Relaxed structures from a DFT study of atomic F adsorbed on bare Mo(110)

They can include metastable forms and reference structures, such as a clean host or a free molecule. Learned potentials proposed many of the starting structures, and made any amorphous part.

A slab (FMo64), relaxed in rev-vdW-DF2 with the first 32 atoms held:
65
Lattice="10.9054 0 0 -3.6351 10.2817 0 0 0 24.0312" pbc="T T F"
Mo 0.909 1.286 5.007
Mo 3.635 1.286 5.007
Mo 6.361 1.286 5.007
Mo 9.088 1.286 5.007
Mo 0 3.856 5.007
Mo 2.727 3.856 5.007
Mo 5.453 3.856 5.007
Mo 8.179 3.856 5.007
Mo -0.909 6.426 5.007
Mo 1.817 6.426 5.007
Mo 4.544 6.426 5.007
Mo 7.27 6.426 5.007
Mo -1.817 8.997 5.007
Mo 0.909 8.997 5.007
Mo 3.635 8.997 5.007
Mo 6.361 8.997 5.007
Mo 0 0 7.232
Mo 2.727 0 7.232
Mo 5.453 0 7.232
Mo 8.179 0 7.232
Mo -0.909 2.57 7.232
Mo 1.817 2.57 7.232
Mo 4.544 2.57 7.232
Mo 7.27 2.57 7.232
Mo -1.817 5.141 7.232
Mo 0.909 5.141 7.232
Mo 3.635 5.141 7.232
Mo 6.361 5.141 7.232
Mo -2.727 7.711 7.232
Mo 0 7.711 7.232
Mo 2.727 7.711 7.232
Mo 5.453 7.711 7.232
Mo 0.912 1.283 9.449
Mo 3.636 1.284 9.464
Mo 6.351 1.288 9.461
Mo 9.085 1.294 9.478
Mo -0.009 3.855 9.477
Mo 2.725 3.852 9.461
Mo 5.45 3.854 9.462
Mo 8.179 3.855 9.483
Mo -0.915 6.435 9.461
Mo 1.814 6.425 9.466
Mo 4.542 6.427 9.458
Mo 7.271 6.429 9.462
Mo -1.817 8.996 9.464
Mo 0.91 8.995 9.468
Mo 3.634 9 9.466
Mo 6.364 8.999 9.461
Mo 2.717 0.005 11.588
Mo 5.454 -0.001 11.602
Mo 10.89 0.013 11.598
Mo -0.835 2.519 11.622
Mo 1.8 2.58 11.598
Mo 4.572 2.572 11.599
Mo 7.225 2.595 11.631
Mo 3.628 5.139 11.603
Mo 0.922 5.154 11.586
Mo 6.291 5.19 11.592
Mo 9.051 5.176 11.632
Mo 0.001 7.709 11.602
Mo 2.713 7.72 11.6
Mo 5.452 7.718 11.603
Mo 8.187 7.684 11.598
Mo 4.536 10.264 11.586
F 8.816 3.406 13.107

A slab (FMo64), relaxed in vdW-DF2 with the first 32 atoms held:
65
Lattice="11.1831 0 0 -3.7277 10.5435 0 0 0 24.6432" pbc="T T F"
Mo 0.932 1.318 5.134
Mo 3.727 1.318 5.134
Mo 6.523 1.318 5.134
Mo 9.319 1.318 5.134
Mo 0 3.954 5.134
Mo 2.796 3.954 5.134
Mo 5.592 3.954 5.134
Mo 8.387 3.954 5.134
Mo -0.932 6.59 5.134
Mo 1.864 6.59 5.134
Mo 4.66 6.59 5.134
Mo 7.456 6.59 5.134
Mo -1.864 9.226 5.134
Mo 0.932 9.226 5.134
Mo 3.727 9.226 5.134
Mo 6.523 9.226 5.134
Mo 0 0 7.417
Mo 2.796 0 7.417
Mo 5.592 0 7.417
Mo 8.387 0 7.417
Mo -0.932 2.636 7.417
Mo 1.864 2.636 7.417
Mo 4.66 2.636 7.417
Mo 7.456 2.636 7.417
Mo -1.864 5.272 7.417
Mo 0.932 5.272 7.417
Mo 3.727 5.272 7.417
Mo 6.523 5.272 7.417
Mo -2.796 7.907 7.417
Mo 0 7.907 7.417
Mo 2.796 7.907 7.417
Mo 5.592 7.907 7.417
Mo 0.937 1.314 9.688
Mo 3.728 1.317 9.708
Mo 6.512 1.323 9.708
Mo 9.317 1.328 9.725
Mo 2.795 3.949 9.706
Mo -0.01 3.952 9.725
Mo 5.588 3.954 9.704
Mo 8.387 3.954 9.73
Mo -0.94 6.598 9.707
Mo 1.859 6.588 9.711
Mo 4.657 6.591 9.7
Mo 7.454 6.593 9.704
Mo -1.863 9.226 9.708
Mo 0.934 9.224 9.711
Mo 3.727 9.23 9.711
Mo 6.528 9.228 9.706
Mo 2.782 0.009 11.882
Mo 11.166 0.018 11.898
Mo -0.828 2.563 11.928
Mo 1.842 2.645 11.898
Mo 4.699 2.634 11.898
Mo 7.381 2.662 11.93
Mo 0.948 5.292 11.881
Mo 3.722 5.269 11.899
Mo 6.445 5.327 11.892
Mo 9.272 5.333 11.931
Mo -2.781 7.87 11.898
Mo 0.006 7.908 11.9
Mo 2.779 7.919 11.898
Mo 5.592 7.914 11.899
Mo 1.865 10.537 11.9
Mo 4.646 10.521 11.881
F 9.053 3.484 13.416

A slab (FMo64), relaxed in RPBE with the first 32 atoms held:
65
Lattice="10.9969 0 0 -3.6656 10.3679 0 0 0 24.2328" pbc="T T F"
Mo 0.917 1.297 5.049
Mo 3.665 1.297 5.049
Mo 6.415 1.297 5.049
Mo 9.164 1.297 5.049
Mo 0 3.888 5.049
Mo 2.749 3.888 5.049
Mo 5.499 3.888 5.049
Mo 8.247 3.888 5.049
Mo -0.917 6.48 5.049
Mo 1.833 6.48 5.049
Mo 4.582 6.48 5.049
Mo 7.331 6.48 5.049
Mo -1.833 9.072 5.049
Mo 0.917 9.072 5.049
Mo 3.665 9.072 5.049
Mo 6.415 9.072 5.049
Mo 0 0 7.293
Mo 2.749 0 7.293
Mo 5.499 0 7.293
Mo 8.247 0 7.293
Mo -0.917 2.592 7.293
Mo 1.833 2.592 7.293
Mo 4.582 2.592 7.293
Mo 7.331 2.592 7.293
Mo -1.833 5.184 7.293
Mo 0.917 5.184 7.293
Mo 3.665 5.184 7.293
Mo 6.415 5.184 7.293
Mo -2.749 7.776 7.293
Mo 0 7.776 7.293
Mo 2.749 7.776 7.293
Mo 5.499 7.776 7.293
Mo 0.917 1.295 9.533
Mo 3.666 1.296 9.547
Mo 6.405 1.298 9.546
Mo 2.748 3.884 9.543
Mo 5.497 3.886 9.544
Mo -0.922 6.489 9.546
Mo 4.58 6.481 9.54
Mo 7.332 6.482 9.544
Mo -1.832 9.072 9.547
Mo 6.418 9.075 9.543
Mo 9.163 1.304 9.562
Mo -0.009 3.886 9.562
Mo 8.248 3.888 9.568
Mo 1.83 6.479 9.55
Mo 0.918 9.071 9.552
Mo 3.665 9.075 9.55
Mo 2.74 0.006 11.682
Mo 10.98 0.016 11.692
Mo -0.847 2.543 11.729
Mo 1.812 2.602 11.692
Mo 4.61 2.593 11.693
Mo 7.284 2.616 11.719
Mo 0.935 5.198 11.678
Mo 3.665 5.18 11.696
Mo 6.348 5.231 11.687
Mo 9.127 5.221 11.72
Mo 8.256 7.749 11.692
Mo 0.003 7.776 11.697
Mo 2.736 7.784 11.695
Mo 5.501 7.778 11.695
Mo 4.575 10.345 11.679
Mo 1.833 10.364 11.696
F 8.923 3.411 13.264
